Tetragonal Cu2PbPAs from first principles

The formula and the starting structure were drawn at random, so another structure may well be more stable.

Structure relaxed by PBEsol in the program VASP. Relaxed separately: the machine-learned potential PET-OMAD-S.

Computing times, on virtual CPUs of a shared server
Method | k-points | One run
PBEsol (VASP) | 10×10×5 | 96 s on 1 CPU
r2SCAN+D3(BJ) (VASP) | 10×10×5 | 7.7 min on 1 CPU
PET-OMAD-S | n/a | under 1 s on 1 CPU
One run is the wall time to compute the 5-atom cell from scratch, at fixed geometry with those k-points, plus any analysis of its bands, orbitals and charges, which differs between methods.

A machine-learned potential finds that this structure, once disturbed, distorts and gains at least 25 meV per atom. The density of states is a broadened average over interpolated bands, and can be 20% or more from the value at the Fermi level itself. The formation energy's elemental references include orthorhombic P.

The crystal is tetragonal, P4mm (No. 99), with a = 3.714 Å, c = 7.348 Å. Its sites are P 1a (0, 0, 0.785); Cu 2c (0, 1/2, 0.585); As 1b (1/2, 1/2, 0.374); Pb 1b (1/2, 1/2, 0.971).

At 0 K, PET-OMAD-S finds almost no stiffness against one strain. In PBEsol it is unstable against its elements.

Property | Method and value
Formation energy (eV/atom) | PBEsol gives 0.084, PET-OMAD-S gives 0.082
Volume per atom (Å³) | PBEsol gives 20.27, PET-OMAD-S gives 20.27
Density of states at E_F (states/eV per atom) | PBEsol gives 0.34

It has no band gap in PBEsol.